Relaxed structures from a DFT study of the reaction Si(SiH3)4(g) → Si(SiH3)3* + SiH3* (dissociative adsorption) at the two atoms of one dimer (bare Si and bare Si) on otherwise Cl-covered Si(001)-2×1

They can include metastable forms, forms that only their symmetry keeps from distorting, and reference structures, such as a clean host or a free molecule. Many lattices were held, and may come from another functional. Learned potentials proposed many of the starting structures, and made any amorphous part.

A free molecule (12 H and 5 Si atoms), relaxed in r2SCAN+rVV10:
17
pbc="F F F"
Si 0.001 0.002 -0.002
Si 0.061 0.013 -2.334
H -1.316 -0.071 -2.885
H 0.695 1.261 -2.83
H 0.843 -1.145 -2.835
Si 2.179 -0.025 0.835
H 2.16 0.018 2.319
H 2.881 -1.261 0.406
H 2.94 1.148 0.337
Si -1.103 1.911 0.762
H -1.2 1.893 2.244
H -0.364 3.131 0.351
H -2.474 1.974 0.197
Si -1.137 -1.897 0.736
H -1.124 -1.962 2.219
H -2.548 -1.862 0.275
H -0.495 -3.126 0.203

A slab (14 Cl, 44 H and 117 Si atoms), relaxed in r2SCAN+rVV10 with the first 64 atoms held:
175
Lattice="15.3748 0 0 0 15.3748 0 0 0 27.5" pbc="T T F"
H 1.922 0.789 6
H 5.766 0.789 6
H 9.609 0.789 6
H 13.453 0.789 6
H 1.922 3.055 6
H 5.766 3.055 6
H 9.609 3.055 6
H 13.453 3.055 6
H 1.922 4.633 6
H 5.766 4.633 6
H 9.609 4.633 6
H 13.453 4.633 6
H 1.922 6.899 6
H 5.766 6.899 6
H 9.609 6.899 6
H 13.453 6.899 6
H 1.922 8.476 6
H 5.766 8.476 6
H 9.609 8.476 6
H 13.453 8.476 6
H 1.922 10.742 6
H 5.766 10.742 6
H 9.609 10.742 6
H 13.453 10.742 6
H 1.922 12.32 6
H 5.766 12.32 6
H 9.609 12.32 6
H 13.453 12.32 6
H 1.922 14.586 6
H 5.766 14.586 6
H 9.609 14.586 6
H 13.453 14.586 6
Si 1.922 1.922 6.968
Si 5.766 1.922 6.968
Si 9.609 1.922 6.968
Si 13.453 1.922 6.968
Si 1.922 5.766 6.968
Si 5.766 5.766 6.968
Si 9.609 5.766 6.968
Si 13.453 5.766 6.968
Si 1.922 9.609 6.968
Si 5.766 9.609 6.968
Si 9.609 9.609 6.968
Si 13.453 9.609 6.968
Si 1.922 13.453 6.968
Si 5.766 13.453 6.968
Si 9.609 13.453 6.968
Si 13.453 13.453 6.968
Si 0 1.922 8.327
Si 3.844 1.922 8.327
Si 7.687 1.922 8.327
Si 11.531 1.922 8.327
Si 0 5.766 8.327
Si 3.844 5.766 8.327
Si 7.687 5.766 8.327
Si 11.531 5.766 8.327
Si 0 9.609 8.327
Si 3.844 9.609 8.327
Si 7.687 9.609 8.327
Si 11.531 9.609 8.327
Si 0 13.453 8.327
Si 3.844 13.453 8.327
Si 7.687 13.453 8.327
Si 11.531 13.453 8.327
Si 3.873 0.001 9.682
Si 7.659 0 9.682
Si 11.565 0.001 9.68
Si 15.345 -0.001 9.683
Si 3.873 3.844 9.683
Si 7.656 3.841 9.676
Si 11.568 3.841 9.678
Si 15.342 3.844 9.684
Si 3.873 7.688 9.682
Si 7.665 7.688 9.684
Si 11.563 7.69 9.685
Si 15.34 7.688 9.684
Si 3.874 11.529 9.686
Si 7.656 11.533 9.681
Si 11.558 11.53 9.686
Si 15.337 11.53 9.686
Si 9.611 3.837 10.942
Si 1.922 0 10.963
Si 9.614 0.002 10.957
Si 1.921 3.845 10.961
Si 1.92 7.688 10.959
Si 9.613 7.698 10.968
Si 1.919 11.532 10.96
Si 9.602 11.531 10.962
Si 5.765 0.001 11.113
Si 5.768 3.844 11.112
Si 13.453 3.849 11.121
Si 5.769 7.691 11.11
Si 13.453 7.689 11.123
Si 5.77 11.527 11.12
Si 13.445 11.521 11.128
Si 13.454 15.371 11.117
Si 1.922 1.923 12.284
Si 9.614 1.925 12.274
Si 1.922 5.767 12.282
Si 9.657 5.755 12.255
Si 1.916 9.609 12.28
Si 9.627 9.619 12.301
Si 1.922 13.452 12.284
Si 9.622 13.457 12.274
Si 5.766 1.924 12.511
Si 13.455 1.921 12.508
Si 5.77 5.771 12.503
Si 13.436 5.769 12.522
Si 5.775 9.601 12.522
Si 13.421 9.602 12.535
Si 13.449 13.449 12.515
Si 5.764 13.454 12.508
Si 7.81 5.749 13.711
Si 7.787 13.465 13.739
Si 0.092 1.923 13.765
Si 3.752 1.922 13.762
Si 7.783 1.922 13.756
Si 11.442 1.922 13.755
Si 0.088 5.769 13.76
Si 3.756 5.763 13.757
Si 11.429 5.846 13.783
Si 11.413 9.518 13.813
Si 0.083 9.606 13.759
Si 3.75 9.611 13.756
Si 7.786 9.609 13.795
Si 11.438 13.437 13.774
Si 0.091 13.453 13.763
Si 3.753 13.451 13.764
Si 8.688 7.656 14.772
Si 8.432 3.853 14.933
Si 10.846 3.87 14.932
Si 0.714 -0.001 14.975
Si 3.132 -0.001 14.973
Si 8.407 0.005 14.968
Si 0.711 3.849 14.972
Si 3.131 3.844 14.971
Si 0.721 7.689 14.972
Si 3.141 7.687 14.962
Si 0.706 11.526 14.969
Si 3.125 11.529 14.972
Si 10.825 11.493 14.971
Si 8.402 11.559 14.962
Si 10.824 15.373 14.967
Si 11.02 7.665 15.262
H 7.969 7.357 16.287
Cl 0.018 0 16.914
Cl 11.522 0.006 16.906
Cl 7.709 0.053 16.907
Cl 3.837 3.847 16.908
Cl 11.495 3.832 16.896
Cl 0.007 3.857 16.909
Cl 7.691 3.979 16.867
Cl 0.033 7.696 16.918
Cl 3.899 7.688 16.887
Cl 0.001 11.526 16.905
Cl 3.814 11.518 16.914
Cl 11.473 11.501 16.936
Cl 7.6 11.716 16.865
Cl 3.842 15.372 16.906
H 9.039 9.356 17.153
Si 8.409 8.111 17.631
H 12.656 6.363 17.85
H 7.029 8.375 18.117
H 12.302 8.724 18.391
Si 12.07 7.321 18.807
Si 9.773 7.022 19.144
H 9.61 3.824 19.412
H 7.524 4.963 19.947
Si 9.002 5.01 20.052
H 12.681 7.106 20.149
H 9.2 9.987 20.208
Si 9.221 8.621 20.793
H 7.881 8.325 21.359
H 9.381 5.045 21.488
H 10.238 8.571 21.872

A slab (14 Cl, 44 H and 117 Si atoms), relaxed in r2SCAN+rVV10 with the first 64 atoms held:
175
Lattice="15.3748 0 0 0 15.3748 0 0 0 27.5" pbc="T T F"
H 1.922 0.789 6
H 5.766 0.789 6
H 9.609 0.789 6
H 13.453 0.789 6
H 1.922 3.055 6
H 5.766 3.055 6
H 9.609 3.055 6
H 13.453 3.055 6
H 1.922 4.633 6
H 5.766 4.633 6
H 9.609 4.633 6
H 13.453 4.633 6
H 1.922 6.899 6
H 5.766 6.899 6
H 9.609 6.899 6
H 13.453 6.899 6
H 1.922 8.476 6
H 5.766 8.476 6
H 9.609 8.476 6
H 13.453 8.476 6
H 1.922 10.742 6
H 5.766 10.742 6
H 9.609 10.742 6
H 13.453 10.742 6
H 1.922 12.32 6
H 5.766 12.32 6
H 9.609 12.32 6
H 13.453 12.32 6
H 1.922 14.586 6
H 5.766 14.586 6
H 9.609 14.586 6
H 13.453 14.586 6
Si 1.922 1.922 6.968
Si 5.766 1.922 6.968
Si 9.609 1.922 6.968
Si 13.453 1.922 6.968
Si 1.922 5.766 6.968
Si 5.766 5.766 6.968
Si 9.609 5.766 6.968
Si 13.453 5.766 6.968
Si 1.922 9.609 6.968
Si 5.766 9.609 6.968
Si 9.609 9.609 6.968
Si 13.453 9.609 6.968
Si 1.922 13.453 6.968
Si 5.766 13.453 6.968
Si 9.609 13.453 6.968
Si 13.453 13.453 6.968
Si 0 1.922 8.327
Si 3.844 1.922 8.327
Si 7.687 1.922 8.327
Si 11.531 1.922 8.327
Si 0 5.766 8.327
Si 3.844 5.766 8.327
Si 7.687 5.766 8.327
Si 11.531 5.766 8.327
Si 0 9.609 8.327
Si 3.844 9.609 8.327
Si 7.687 9.609 8.327
Si 11.531 9.609 8.327
Si 0 13.453 8.327
Si 3.844 13.453 8.327
Si 7.687 13.453 8.327
Si 11.531 13.453 8.327
Si 3.869 0.001 9.68
Si 7.65 -0.001 9.671
Si 11.571 0.001 9.673
Si 15.348 -0.001 9.681
Si 3.868 3.843 9.678
Si 7.671 3.842 9.676
Si 11.573 3.847 9.688
Si 15.335 3.849 9.692
Si 3.869 7.688 9.684
Si 7.667 7.687 9.683
Si 11.561 7.688 9.695
Si 15.333 7.688 9.692
Si 3.866 11.531 9.678
Si 7.67 11.533 9.675
Si 11.564 11.524 9.693
Si 15.324 11.529 9.688
Si 1.906 11.544 10.95
Si 9.61 15.369 10.926
Si 1.922 0.006 10.966
Si 9.622 3.849 10.961
Si 1.916 3.85 10.962
Si 1.913 7.695 10.965
Si 9.611 7.683 10.983
Si 9.614 11.506 10.973
Si 5.76 0.001 11.104
Si 5.772 3.824 11.083
Si 5.771 7.686 11.101
Si 13.447 7.691 11.149
Si 5.774 11.547 11.082
Si 13.459 15.37 11.112
Si 13.451 3.87 11.151
Si 13.441 11.502 11.156
Si 9.607 1.905 12.244
Si 9.614 13.455 12.243
Si 1.922 1.931 12.287
Si 1.913 5.771 12.287
Si 9.624 5.759 12.303
Si 1.89 9.631 12.271
Si 9.607 9.594 12.324
Si 1.92 13.457 12.285
Si 5.763 1.918 12.497
Si 13.464 1.919 12.505
Si 5.792 5.736 12.461
Si 5.789 9.635 12.459
Si 13.448 13.448 12.515
Si 5.759 13.456 12.492
Si 13.441 5.8 12.587
Si 13.42 9.578 12.6
Si 7.783 1.905 13.727
Si 11.433 1.892 13.714
Si 3.796 5.736 13.697
Si 7.773 5.745 13.741
Si 3.777 9.67 13.662
Si 11.419 13.443 13.741
Si 7.786 13.458 13.705
Si 0.096 1.932 13.772
Si 3.757 1.926 13.764
Si 0.115 5.79 13.824
Si 0.101 9.597 13.824
Si 7.755 9.593 13.771
Si 0.089 13.456 13.765
Si 3.756 13.46 13.762
Si 11.402 5.812 13.851
Si 11.378 9.539 13.881
Si 3.299 7.717 14.813
Si 8.411 3.814 14.941
Si 10.824 3.806 14.913
Si 8.347 11.548 14.945
Si 8.391 15.364 14.942
Si 0.708 0.005 14.974
Si 3.129 0.006 14.977
Si 0.734 3.849 14.994
Si 3.155 3.858 14.968
Si 0.923 7.699 14.979
Si 8.239 7.655 15.021
Si 0.726 11.544 14.985
Si 3.139 11.533 14.961
Si 10.79 11.539 14.979
Si 10.805 15.365 14.955
Si 10.634 7.656 15.181
H 13.712 9.16 16.325
H 13.726 6.777 16.714
Cl 4.132 7.86 16.692
Cl 11.591 3.669 16.823
Cl 7.387 11.7 16.765
Cl 3.821 0.009 16.915
Cl 15.365 0.01 16.903
Cl 7.79 3.732 16.908
Cl 0.054 3.855 16.938
Cl 3.887 3.904 16.892
Cl 3.798 11.517 16.909
Cl 0.085 11.59 16.943
Cl 11.629 11.686 16.865
Cl 7.669 15.368 16.869
Cl 11.497 15.371 16.892
Cl 0.898 7.727 17.05
H 6.324 6.306 17.158
Si 7.381 7.334 17.191
Si 13.354 8.095 17.304
Si 11.093 7.8 17.499
H 6.906 8.599 17.797
H 8.508 6.8 17.991
H 9.196 10.371 18.081
H 13.999 8.33 18.617
Si 10.027 9.411 18.826
H 12.46 5.332 19.001
H 10.032 5.1 19.058
Si 11.165 6.051 19.064
H 11.088 10.126 19.579
H 9.165 8.691 19.798
H 11.142 6.807 20.348

A slab (14 Cl, 44 H and 117 Si atoms), relaxed in r2SCAN+rVV10 with the first 64 atoms held:
175
Lattice="15.3748 0 0 0 15.3748 0 0 0 27.5" pbc="T T F"
H 1.922 0.789 6
H 5.766 0.789 6
H 9.609 0.789 6
H 13.453 0.789 6
H 1.922 3.055 6
H 5.766 3.055 6
H 9.609 3.055 6
H 13.453 3.055 6
H 1.922 4.633 6
H 5.766 4.633 6
H 9.609 4.633 6
H 13.453 4.633 6
H 1.922 6.899 6
H 5.766 6.899 6
H 9.609 6.899 6
H 13.453 6.899 6
H 1.922 8.476 6
H 5.766 8.476 6
H 9.609 8.476 6
H 13.453 8.476 6
H 1.922 10.742 6
H 5.766 10.742 6
H 9.609 10.742 6
H 13.453 10.742 6
H 1.922 12.32 6
H 5.766 12.32 6
H 9.609 12.32 6
H 13.453 12.32 6
H 1.922 14.586 6
H 5.766 14.586 6
H 9.609 14.586 6
H 13.453 14.586 6
Si 1.922 1.922 6.968
Si 5.766 1.922 6.968
Si 9.609 1.922 6.968
Si 13.453 1.922 6.968
Si 1.922 5.766 6.968
Si 5.766 5.766 6.968
Si 9.609 5.766 6.968
Si 13.453 5.766 6.968
Si 1.922 9.609 6.968
Si 5.766 9.609 6.968
Si 9.609 9.609 6.968
Si 13.453 9.609 6.968
Si 1.922 13.453 6.968
Si 5.766 13.453 6.968
Si 9.609 13.453 6.968
Si 13.453 13.453 6.968
Si 0 1.922 8.327
Si 3.844 1.922 8.327
Si 7.687 1.922 8.327
Si 11.531 1.922 8.327
Si 0 5.766 8.327
Si 3.844 5.766 8.327
Si 7.687 5.766 8.327
Si 11.531 5.766 8.327
Si 0 9.609 8.327
Si 3.844 9.609 8.327
Si 7.687 9.609 8.327
Si 11.531 9.609 8.327
Si 0 13.453 8.327
Si 3.844 13.453 8.327
Si 7.687 13.453 8.327
Si 11.531 13.453 8.327
Si 3.876 0 9.684
Si 7.66 0 9.683
Si 11.564 -0.001 9.682
Si 15.346 0 9.681
Si 3.875 3.845 9.686
Si 7.654 3.842 9.681
Si 11.555 3.845 9.687
Si 15.336 3.845 9.686
Si 3.874 7.686 9.683
Si 7.664 7.687 9.683
Si 11.563 7.684 9.684
Si 15.341 7.687 9.682
Si 3.873 11.531 9.683
Si 7.656 11.533 9.677
Si 11.568 11.534 9.677
Si 15.341 11.53 9.686
Si 9.613 11.542 10.941
Si 1.923 0 10.962
Si 9.612 0 10.961
Si 1.918 3.843 10.959
Si 9.599 3.846 10.965
Si 1.92 7.687 10.959
Si 9.612 7.68 10.967
Si 1.921 11.53 10.961
Si 5.769 0 11.117
Si 13.456 0 11.114
Si 5.77 3.847 11.122
Si 13.444 3.853 11.126
Si 5.77 7.683 11.112
Si 13.455 7.686 11.12
Si 5.767 11.531 11.113
Si 13.45 11.524 11.123
Si 1.923 1.922 12.283
Si 9.616 1.921 12.278
Si 1.915 5.765 12.278
Si 9.625 5.761 12.303
Si 1.921 9.608 12.282
Si 9.659 9.624 12.252
Si 1.923 13.452 12.284
Si 9.615 13.451 12.277
Si 5.771 1.923 12.514
Si 13.456 1.921 12.509
Si 5.776 5.773 12.526
Si 13.422 5.774 12.53
Si 5.767 9.603 12.504
Si 13.43 9.602 12.524
Si 5.769 13.451 12.514
Si 13.457 13.453 12.509
Si 7.81 9.63 13.702
Si 0.094 1.921 13.763
Si 3.754 1.922 13.761
Si 7.789 1.921 13.759
Si 11.445 1.928 13.761
Si 0.081 5.764 13.755
Si 3.747 5.764 13.755
Si 7.785 5.763 13.804
Si 11.416 5.862 13.808
Si 11.423 9.515 13.79
Si 0.084 9.607 13.755
Si 3.754 9.607 13.762
Si 11.445 13.449 13.758
Si 0.094 13.451 13.764
Si 3.754 13.452 13.762
Si 7.786 13.452 13.762
Si 8.689 7.722 14.755
Si 8.442 11.521 14.937
Si 10.857 11.497 14.934
Si 0.714 -0.001 14.975
Si 3.133 0 14.972
Si 10.828 0 14.968
Si 0.711 3.847 14.972
Si 3.13 3.844 14.969
Si 8.443 3.827 14.976
Si 10.859 3.876 14.95
Si 0.701 7.685 14.966
Si 3.12 7.683 14.962
Si 0.711 11.525 14.972
Si 3.131 11.529 14.971
Si 8.41 15.373 14.971
Si 11.005 7.697 15.281
H 7.961 8.078 16.272
Cl 0.019 -0.001 16.913
Cl 3.843 0.001 16.905
Cl 7.769 3.744 16.929
Cl 0.02 3.845 16.912
Cl 3.847 3.848 16.902
Cl 11.536 3.846 16.902
Cl 3.838 7.665 16.902
Cl 15.358 7.684 16.901
Cl 7.725 11.414 16.883
Cl 0.016 11.522 16.911
Cl 3.844 11.524 16.906
Cl 11.522 11.51 16.891
Cl 7.703 15.343 16.907
Cl 11.534 15.37 16.903
H 7.318 6.375 17.766
Si 7.686 7.807 17.802
H 6.484 8.65 18
H 12.369 8.827 18.156
H 11.844 6.439 18.383
Si 11.667 7.794 18.947
Si 9.407 8.312 19.274
H 9.78 11.498 19.433
Si 9.062 10.443 20.181
H 7.606 10.733 20.194
H 12.197 7.812 20.34
H 8.966 5.408 20.476
Si 8.652 6.794 20.904
H 7.179 6.914 21.073
H 9.559 10.407 21.58
H 9.31 7.081 22.202

A slab (14 Cl, 44 H and 117 Si atoms), relaxed in r2SCAN+rVV10 with the first 64 atoms held:
175
Lattice="15.3748 0 0 0 15.3748 0 0 0 27.5" pbc="T T F"
H 1.922 0.789 6
H 5.766 0.789 6
H 9.609 0.789 6
H 13.453 0.789 6
H 1.922 3.055 6
H 5.766 3.055 6
H 9.609 3.055 6
H 13.453 3.055 6
H 1.922 4.633 6
H 5.766 4.633 6
H 9.609 4.633 6
H 13.453 4.633 6
H 1.922 6.899 6
H 5.766 6.899 6
H 9.609 6.899 6
H 13.453 6.899 6
H 1.922 8.476 6
H 5.766 8.476 6
H 9.609 8.476 6
H 13.453 8.476 6
H 1.922 10.742 6
H 5.766 10.742 6
H 9.609 10.742 6
H 13.453 10.742 6
H 1.922 12.32 6
H 5.766 12.32 6
H 9.609 12.32 6
H 13.453 12.32 6
H 1.922 14.586 6
H 5.766 14.586 6
H 9.609 14.586 6
H 13.453 14.586 6
Si 1.922 1.922 6.968
Si 5.766 1.922 6.968
Si 9.609 1.922 6.968
Si 13.453 1.922 6.968
Si 1.922 5.766 6.968
Si 5.766 5.766 6.968
Si 9.609 5.766 6.968
Si 13.453 5.766 6.968
Si 1.922 9.609 6.968
Si 5.766 9.609 6.968
Si 9.609 9.609 6.968
Si 13.453 9.609 6.968
Si 1.922 13.453 6.968
Si 5.766 13.453 6.968
Si 9.609 13.453 6.968
Si 13.453 13.453 6.968
Si 0 1.922 8.327
Si 3.844 1.922 8.327
Si 7.687 1.922 8.327
Si 11.531 1.922 8.327
Si 0 5.766 8.327
Si 3.844 5.766 8.327
Si 7.687 5.766 8.327
Si 11.531 5.766 8.327
Si 0 9.609 8.327
Si 3.844 9.609 8.327
Si 7.687 9.609 8.327
Si 11.531 9.609 8.327
Si 0 13.453 8.327
Si 3.844 13.453 8.327
Si 7.687 13.453 8.327
Si 11.531 13.453 8.327
Si 3.876 0 9.684
Si 7.659 0 9.683
Si 11.562 0 9.682
Si 15.346 0 9.681
Si 3.875 3.845 9.686
Si 7.654 3.842 9.681
Si 11.555 3.844 9.686
Si 15.336 3.845 9.686
Si 3.874 7.686 9.683
Si 7.664 7.687 9.683
Si 11.563 7.685 9.684
Si 15.341 7.687 9.682
Si 3.874 11.531 9.683
Si 7.655 11.533 9.678
Si 11.566 11.534 9.677
Si 15.341 11.53 9.685
Si 9.611 11.54 10.944
Si 1.923 0 10.961
Si 9.611 0 10.962
Si 1.918 3.843 10.958
Si 9.6 3.845 10.964
Si 1.92 7.686 10.958
Si 9.612 7.681 10.967
Si 1.922 11.53 10.96
Si 5.768 0.001 11.119
Si 13.455 0 11.112
Si 5.769 3.847 11.123
Si 13.443 3.853 11.125
Si 5.77 7.684 11.113
Si 13.454 7.686 11.119
Si 5.766 11.531 11.115
Si 13.448 11.524 11.121
Si 1.922 1.923 12.282
Si 9.613 1.921 12.281
Si 1.915 5.764 12.279
Si 9.629 5.76 12.299
Si 1.922 9.607 12.281
Si 9.655 9.622 12.256
Si 1.924 13.453 12.282
Si 9.615 13.451 12.278
Si 5.768 1.923 12.517
Si 13.452 1.922 12.508
Si 5.775 5.773 12.525
Si 13.421 5.773 12.528
Si 5.768 9.603 12.508
Si 13.428 9.602 12.521
Si 5.767 13.451 12.515
Si 13.454 13.453 12.506
Si 0.083 9.607 13.75
Si 7.809 9.628 13.715
Si 0.091 1.922 13.761
Si 3.75 1.921 13.763
Si 7.786 1.923 13.764
Si 11.444 1.926 13.762
Si 0.079 5.763 13.754
Si 3.747 5.764 13.757
Si 7.789 5.762 13.797
Si 11.418 5.862 13.808
Si 11.423 9.513 13.791
Si 3.752 9.607 13.764
Si 11.445 13.449 13.759
Si 0.092 13.45 13.758
Si 3.751 13.453 13.765
Si 7.785 13.453 13.761
Si 8.696 7.715 14.755
Si 10.862 3.875 14.95
Si 8.447 11.525 14.937
Si 10.861 11.495 14.934
Si 3.126 0.001 14.976
Si 0.709 3.846 14.972
Si 3.128 3.844 14.969
Si 8.445 3.832 14.976
Si 0.695 7.686 14.962
Si 3.113 7.683 14.963
Si 0.707 11.525 14.967
Si 3.127 11.529 14.971
Si 0.707 15.373 14.97
Si 8.406 15.373 14.972
Si 10.824 15.373 14.97
Si 11.013 7.696 15.285
H 7.986 7.989 16.301
Cl 3.824 0.007 16.914
Cl 0.017 3.845 16.912
Cl 7.773 3.787 16.931
Cl 11.54 3.842 16.901
Cl 3.844 3.851 16.903
Cl 3.81 7.666 16.91
Cl 15.344 7.687 16.894
Cl 7.742 11.443 16.888
Cl -0.001 11.523 16.901
Cl 3.841 11.525 16.907
Cl 11.523 11.5 16.893
Cl 7.697 15.349 16.907
Cl 11.516 15.365 16.911
Cl 15.369 15.368 16.901
H 7.112 6.426 17.829
Si 7.583 7.83 17.817
H 6.438 8.764 17.896
H 12.242 8.78 18.249
H 11.685 6.4 18.456
Si 11.525 7.752 19.032
Si 9.269 8.296 19.346
H 9.753 11.467 19.457
H 7.519 10.803 20.137
Si 8.961 10.458 20.195
H 12.051 7.751 20.426
H 8.725 5.422 20.574
Si 8.478 6.823 20.997
H 7.017 7.009 21.194
H 9.394 10.435 21.615
H 9.177 7.092 22.277

A slab (14 Cl, 44 H and 117 Si atoms), relaxed in r2SCAN+rVV10 with the first 64 atoms held:
175
Lattice="15.3748 0 0 0 15.3748 0 0 0 27.5" pbc="T T F"
H 1.922 0.789 6
H 5.766 0.789 6
H 9.609 0.789 6
H 13.453 0.789 6
H 1.922 3.055 6
H 5.766 3.055 6
H 9.609 3.055 6
H 13.453 3.055 6
H 1.922 4.633 6
H 5.766 4.633 6
H 9.609 4.633 6
H 13.453 4.633 6
H 1.922 6.899 6
H 5.766 6.899 6
H 9.609 6.899 6
H 13.453 6.899 6
H 1.922 8.476 6
H 5.766 8.476 6
H 9.609 8.476 6
H 13.453 8.476 6
H 1.922 10.742 6
H 5.766 10.742 6
H 9.609 10.742 6
H 13.453 10.742 6
H 1.922 12.32 6
H 5.766 12.32 6
H 9.609 12.32 6
H 13.453 12.32 6
H 1.922 14.586 6
H 5.766 14.586 6
H 9.609 14.586 6
H 13.453 14.586 6
Si 1.922 1.922 6.968
Si 5.766 1.922 6.968
Si 9.609 1.922 6.968
Si 13.453 1.922 6.968
Si 1.922 5.766 6.968
Si 5.766 5.766 6.968
Si 9.609 5.766 6.968
Si 13.453 5.766 6.968
Si 1.922 9.609 6.968
Si 5.766 9.609 6.968
Si 9.609 9.609 6.968
Si 13.453 9.609 6.968
Si 1.922 13.453 6.968
Si 5.766 13.453 6.968
Si 9.609 13.453 6.968
Si 13.453 13.453 6.968
Si 0 1.922 8.327
Si 3.844 1.922 8.327
Si 7.687 1.922 8.327
Si 11.531 1.922 8.327
Si 0 5.766 8.327
Si 3.844 5.766 8.327
Si 7.687 5.766 8.327
Si 11.531 5.766 8.327
Si 0 9.609 8.327
Si 3.844 9.609 8.327
Si 7.687 9.609 8.327
Si 11.531 9.609 8.327
Si 0 13.453 8.327
Si 3.844 13.453 8.327
Si 7.687 13.453 8.327
Si 11.531 13.453 8.327
Si 3.873 0 9.684
Si 7.658 0 9.687
Si 11.556 0 9.686
Si 15.341 0 9.686
Si 3.88 3.846 9.687
Si 7.655 3.839 9.677
Si 11.561 3.842 9.68
Si 15.342 3.844 9.684
Si 3.877 7.687 9.683
Si 7.65 7.688 9.678
Si 11.553 7.687 9.68
Si 15.345 7.687 9.681
Si 3.88 11.529 9.688
Si 7.656 11.536 9.678
Si 11.562 11.533 9.681
Si 15.342 11.531 9.685
Si 9.607 3.836 10.949
Si 9.607 11.54 10.95
Si 9.608 0 10.975
Si 1.921 3.841 10.96
Si 1.922 7.686 10.959
Si 9.6 7.688 10.953
Si 1.921 11.529 10.961
Si 1.92 15.373 10.963
Si 5.763 0 11.119
Si 13.446 -0.001 11.12
Si 13.45 3.845 11.119
Si 5.775 3.85 11.123
Si 5.764 7.688 11.12
Si 13.45 7.687 11.104
Si 5.775 11.524 11.124
Si 13.45 11.528 11.12
Si 1.92 1.921 12.285
Si 9.603 1.928 12.289
Si 1.923 5.765 12.282
Si 9.562 5.757 12.255
Si 1.923 9.606 12.284
Si 9.564 9.62 12.256
Si 1.92 13.45 12.286
Si 9.605 13.448 12.29
Si 5.765 1.924 12.513
Si 13.441 1.924 12.517
Si 5.808 5.771 12.523
Si 13.44 5.777 12.51
Si 5.809 9.604 12.524
Si 13.44 9.596 12.511
Si 13.442 13.45 12.519
Si 5.767 13.451 12.513
Si 3.773 5.753 13.739
Si 11.398 5.771 13.716
Si 3.773 9.621 13.739
Si 11.399 9.604 13.718
Si 0.085 1.919 13.76
Si 3.75 1.922 13.766
Si 7.773 1.935 13.77
Si 11.43 1.93 13.778
Si 0.087 5.765 13.767
Si 7.808 5.878 13.803
Si 7.81 9.499 13.804
Si 0.087 9.606 13.769
Si 7.775 13.441 13.772
Si 11.432 13.447 13.78
Si 0.086 13.452 13.762
Si 3.751 13.451 13.766
Si 10.555 7.687 14.791
Si 8.362 3.891 14.947
Si 10.779 3.87 14.948
Si 0.796 7.685 14.942
Si 3.203 7.686 14.939
Si 8.365 11.485 14.949
Si 0.708 -0.002 14.973
Si 3.126 -0.001 14.976
Si 8.384 0.001 14.972
Si 10.803 0.002 14.981
Si 0.709 3.841 14.967
Si 3.129 3.848 14.973
Si 0.712 11.529 14.97
Si 3.132 11.525 14.974
Si 10.781 11.506 14.951
Si 8.209 7.688 15.322
H 13.269 6.446 15.952
H 13.271 8.916 15.961
H 11.288 7.683 16.278
Si 12.892 7.679 16.675
Cl 3.816 -0.001 16.917
Cl 7.678 0.003 16.907
Cl 11.497 0.006 16.923
Cl 3.808 3.858 16.917
Cl 7.692 3.891 16.901
Cl 15.356 3.858 16.902
Cl 11.484 3.972 16.897
Cl 3.937 7.684 16.865
Cl 11.49 11.402 16.898
Cl 3.814 11.516 16.917
Cl 7.696 11.486 16.904
Cl 15.365 11.505 16.907
Cl 0.002 15.372 16.908
Cl 0.292 7.674 16.998
H 9.705 6.462 18.594
H 9.703 8.892 18.63
Si 12.587 7.671 18.987
H 13.097 4.526 19.307
Si 10.259 7.668 19.257
H 13.108 10.816 19.313
H 15.085 5.86 19.7
H 15.094 9.47 19.689
Si 13.618 5.777 19.902
Si 13.629 9.56 19.9
H 9.936 7.645 20.704
H 13.323 5.792 21.357
H 13.345 9.54 21.358
